Relaxed structures: PdNb2Se6

In PdNb2Se6, one Se atom in 30 (site 2 of 3) was replaced by As or Sb. All runs used one cell of 45 atoms, in which the atoms and the lattice relaxed.

PdNb2Se6 (C2/m), relaxed in HSE06+D3(BJ):
{"group": "C2/m", "cell": {"a": 11.998, "b": 3.324, "c": 10.146, "beta": 115.02}, "sites": [["Nb", "4i", 0.1798, 0.5, 0.288], ["Pd", "2a", 0, 0, 0], ["Se", "4i", 0.002, 0, 0.2415], ["Se", "4i", 0.1557, 0.5, 0.5402], ["Se", "4i", 0.2229, 0, 0.1221]]}

As substituting for Se (site 2 of 3) in PdNb2Se6 (C2/m), 1 in 30, relaxed in r2SCAN+D3(BJ):
45
Lattice="-4.7981 0 9.264 6.258 -8.439 0.1315 6.258 8.439 0.1315" pbc="T T T"
Pd 6.272 -5.053 0.151
Pd 6.272 5.053 0.151
Se 2.152 -3.365 1.224
As 2.1 0 1.152
Se 2.152 3.365 1.224
Se 8.388 -1.699 1.325
Se 8.388 1.699 1.325
Se -1.06 0 2.188
Se 5.195 -1.681 2.343
Se 5.195 1.681 2.343
Se 5.191 -5.055 2.362
Se 5.191 5.055 2.362
Nb 0.871 -1.676 2.732
Nb 0.871 1.676 2.732
Nb 7.125 -3.387 2.858
Nb 7.142 0 2.85
Nb 7.125 3.387 2.858
Se 2.069 0 4.334
Se 2.068 -3.379 4.369
Se 2.068 3.379 4.369
Se 8.316 -1.689 4.483
Se 8.316 1.689 4.483
Se -0.611 -1.682 5.054
Se -0.611 1.682 5.054
Se 5.664 -3.371 5.182
Se 5.677 0 5.152
Se 5.664 3.371 5.182
Nb 0.582 -3.374 6.67
Nb 0.584 0 6.674
Nb 0.582 3.374 6.67
Nb 6.856 -1.673 6.804
Nb 6.856 1.673 6.804
Se 2.527 -5.063 7.197
Se 2.519 -1.689 7.172
Se 2.519 1.689 7.172
Se 2.527 5.063 7.197
Se 8.8 0 7.304
Se -0.681 -1.679 8.201
Se -0.681 1.679 8.201
Se 5.607 -3.371 8.342
Se 5.515 0 8.251
Se 5.607 3.371 8.342
Pd 1.456 -1.691 9.391
Pd 1.456 1.691 9.391
Pd 7.691 0 9.502

As substituting for Se (site 2 of 3) in PdNb2Se6 (C2/m), 1 in 30, relaxed in rVV10:
45
Lattice="-4.8991 0 9.4411 6.3377 -8.528 0.107 6.3377 8.528 0.107" pbc="T T T"
Pd 6.345 -5.11 0.119
Pd 6.345 5.11 0.119
Se 2.19 -3.387 1.242
As 2.173 0 1.179
Se 2.19 3.387 1.242
Se 8.517 -1.72 1.332
Se 8.517 1.72 1.332
Se -1.107 0 2.238
Se 5.229 -5.112 2.367
Se 5.239 -1.702 2.357
Se 5.239 1.702 2.357
Se 5.229 5.112 2.367
Nb 0.858 -1.689 2.767
Nb 0.858 1.689 2.767
Nb 7.202 -3.425 2.867
Nb 7.216 0 2.862
Nb 7.202 3.425 2.867
Se 2.085 -3.41 4.436
Se 2.085 0 4.402
Se 2.085 3.41 4.436
Se 8.417 -1.708 4.533
Se 8.417 1.708 4.533
Se -0.654 -1.7 5.136
Se -0.654 1.7 5.136
Se 5.7 -3.409 5.233
Se 5.713 0 5.208
Se 5.7 3.409 5.233
Nb 0.568 -3.408 6.787
Nb 0.569 0 6.793
Nb 0.568 3.408 6.787
Nb 6.916 -1.694 6.897
Nb 6.916 1.694 6.897
Se 2.542 -5.118 7.306
Se 2.54 -1.708 7.291
Se 2.54 1.708 7.291
Se 2.542 5.118 7.306
Se 8.895 0 7.409
Se -0.742 -1.696 8.329
Se -0.742 1.696 8.329
Se 5.611 -3.41 8.435
Se 5.541 0 8.366
Se 5.611 3.41 8.435
Pd 1.44 -1.713 9.547
Pd 1.44 1.713 9.547
Pd 7.76 0 9.648

As substituting for Se (site 2 of 3) in PdNb2Se6 (C2/m), 1 in 30, relaxed in HSE06+D3(BJ):
45
Lattice="-4.5196 0 9.0647 5.9888 -8.2974 0.1774 5.9888 8.2974 0.1774" pbc="T T T"
Pd 6.007 -4.97 0.204
Pd 6.007 4.97 0.204
As 2.087 0 1.109
Se 2.15 -3.317 1.203
Se 2.15 3.317 1.203
Se 8.102 -1.67 1.34
Se 8.102 1.67 1.34
Se -1.049 0 2.158
Se 4.923 -4.974 2.394
Se 4.923 -1.649 2.366
Se 4.923 1.649 2.366
Se 4.923 4.974 2.394
Nb 0.872 -1.651 2.684
Nb 0.872 1.651 2.684
Nb 6.863 0 2.847
Nb 6.842 -3.331 2.854
Nb 6.842 3.331 2.854
Se 2.059 -3.326 4.308
Se 2.064 0 4.274
Se 2.059 3.326 4.308
Se 8.038 -1.662 4.464
Se 8.038 1.662 4.464
Se -0.594 -1.653 4.96
Se -0.594 1.653 4.96
Se 5.412 -3.311 5.14
Se 5.427 0 5.111
Se 5.412 3.311 5.14
Nb 0.595 -3.317 6.566
Nb 0.604 0 6.568
Nb 0.595 3.317 6.566
Nb 6.609 -1.643 6.747
Nb 6.609 1.643 6.747
Se 2.525 -1.663 7.037
Se 2.525 1.663 7.037
Se 2.535 -4.975 7.069
Se 2.535 4.975 7.069
Se 8.545 0 7.208
Se -0.667 -1.645 8.076
Se -0.667 1.645 8.076
Se 5.258 0 8.165
Se 5.365 -3.313 8.269
Se 5.365 3.313 8.269
Pd 1.461 -1.66 9.235
Pd 1.461 1.66 9.235
Pd 7.423 0 9.379

Sb substituting for Se (site 2 of 3) in PdNb2Se6 (C2/m), 1 in 30, relaxed in r2SCAN+D3(BJ):
45
Lattice="-4.901 0 9.3222 6.2992 -8.4215 0.0845 6.2992 8.4215 0.0845" pbc="T T T"
Pd 6.311 -5.066 0.116
Pd 6.295 -1.693 0.084
Pd 6.295 1.693 0.084
Pd 6.311 5.066 0.116
Sb 2.336 0 1.007
Se 2.155 -3.318 1.237
Se 2.155 3.318 1.237
Se 8.427 -1.715 1.284
Se 8.427 1.715 1.284
Se -1.075 0 2.18
Se 5.201 -5.047 2.317
Se 5.23 -1.683 2.296
Se 5.23 1.683 2.296
Se 5.201 5.047 2.317
Nb 7.146 -3.387 2.816
Nb 0.816 -1.687 2.757
Nb 7.173 0 2.803
Nb 0.816 1.687 2.757
Nb 7.146 3.387 2.816
Se 2.004 0 4.343
Se 2.023 -3.372 4.388
Se 8.327 -1.689 4.446
Se 8.327 1.689 4.446
Se 2.023 3.372 4.388
Se 5.664 -3.366 5.135
Se -0.661 -1.683 5.071
Se 5.683 0 5.093
Se -0.661 1.683 5.071
Se 5.664 3.366 5.135
Nb 0.542 -3.367 6.684
Nb 0.542 0 6.694
Nb 0.542 3.367 6.684
Nb 6.843 -1.671 6.762
Nb 6.843 1.671 6.762
Se 2.475 -5.063 7.224
Se 2.475 -1.69 7.196
Se 2.475 1.69 7.196
Se 2.475 5.063 7.224
Se 8.789 0 7.258
Se -0.737 -1.677 8.202
Se 5.48 0 8.197
Se -0.737 1.677 8.202
Se 5.59 -3.365 8.305
Se 5.59 3.365 8.305
Pd 7.667 0 9.444

Sb substituting for Se (site 2 of 3) in PdNb2Se6 (C2/m), 1 in 30, relaxed in rVV10:
45
Lattice="-5.0394 0 9.52 6.3978 -8.4925 0.0447 6.3978 8.4925 0.0447" pbc="T T T"
Pd 6.406 -1.717 0.049
Pd 6.406 1.717 0.049
Pd 6.403 -5.128 0.071
Pd 6.403 5.128 0.071
Sb 2.413 0 1.021
Se 2.193 -3.284 1.256
Se 8.58 -1.746 1.284
Se 8.58 1.746 1.284
Se 2.193 3.284 1.256
Se -1.157 0 2.223
Se 5.243 -5.088 2.304
Se 5.295 -1.7 2.295
Se 5.295 1.7 2.295
Se 5.243 5.088 2.304
Nb 7.235 -3.432 2.814
Nb 0.767 -1.683 2.801
Nb 7.267 0 2.801
Nb 0.767 1.683 2.801
Nb 7.235 3.432 2.814
Se 2.011 0 4.42
Se 2.034 -3.387 4.459
Se 8.444 -1.708 4.485
Se 8.444 1.708 4.485
Se 2.034 3.387 4.459
Se 5.727 0 5.13
Se 5.708 -3.397 5.168
Se -0.722 -1.698 5.155
Se -0.722 1.698 5.155
Se 5.708 3.397 5.168
Nb 0.522 -3.394 6.806
Nb 6.912 -1.689 6.842
Nb 0.525 0 6.818
Nb 6.912 1.689 6.842
Nb 0.522 3.394 6.806
Se 2.48 -5.105 7.341
Se 2.49 -1.705 7.326
Se 2.49 1.705 7.326
Se 2.48 5.105 7.341
Se 8.888 0 7.352
Se -0.807 -1.695 8.328
Se 5.506 0 8.293
Se -0.807 1.695 8.328
Se 5.597 -3.397 8.382
Se 5.597 3.397 8.382
Pd 7.734 0 9.584

Sb substituting for Se (site 2 of 3) in PdNb2Se6 (C2/m), 1 in 30, relaxed in HSE06+D3(BJ):
45
Lattice="-4.6249 0 9.1147 6.0394 -8.2624 0.1326 6.0394 8.2624 0.1326" pbc="T T T"
Pd 6.061 -4.981 0.18
Pd 6.061 4.981 0.18
Sb 2.288 0 0.947
Se 2.162 -3.255 1.227
Se 2.162 3.255 1.227
Se 8.154 -1.688 1.293
Se 8.154 1.688 1.293
Se -1.084 0 2.154
Se 4.966 -1.645 2.315
Se 4.966 1.645 2.315
Se 4.933 -4.954 2.354
Se 4.933 4.954 2.354
Nb 0.804 -1.656 2.707
Nb 0.804 1.656 2.707
Nb 6.868 -3.327 2.807
Nb 6.91 0 2.795
Nb 6.868 3.327 2.807
Se 2.019 -3.308 4.319
Se 2.008 0 4.273
Se 2.019 3.308 4.319
Se 8.062 -1.661 4.422
Se 8.062 1.661 4.422
Se -0.643 -1.651 4.98
Se 5.449 0 5.05
Se -0.643 1.651 4.98
Se 5.425 -3.3 5.097
Se 5.425 3.3 5.097
Nb 0.571 -3.304 6.578
Nb 0.58 0 6.584
Nb 0.571 3.304 6.578
Nb 6.616 -1.637 6.707
Nb 6.616 1.637 6.707
Se 2.498 -4.966 7.099
Se 2.499 -1.662 7.053
Se 2.499 1.662 7.053
Se 2.498 4.966 7.099
Se 8.55 0 7.165
Se -0.713 -1.642 8.065
Se 5.227 0 8.1
Se -0.713 1.642 8.065
Se 5.368 -3.301 8.235
Se 5.368 3.301 8.235
Pd 1.409 -1.663 9.239
Pd 1.409 1.663 9.239
Pd 7.393 0 9.316
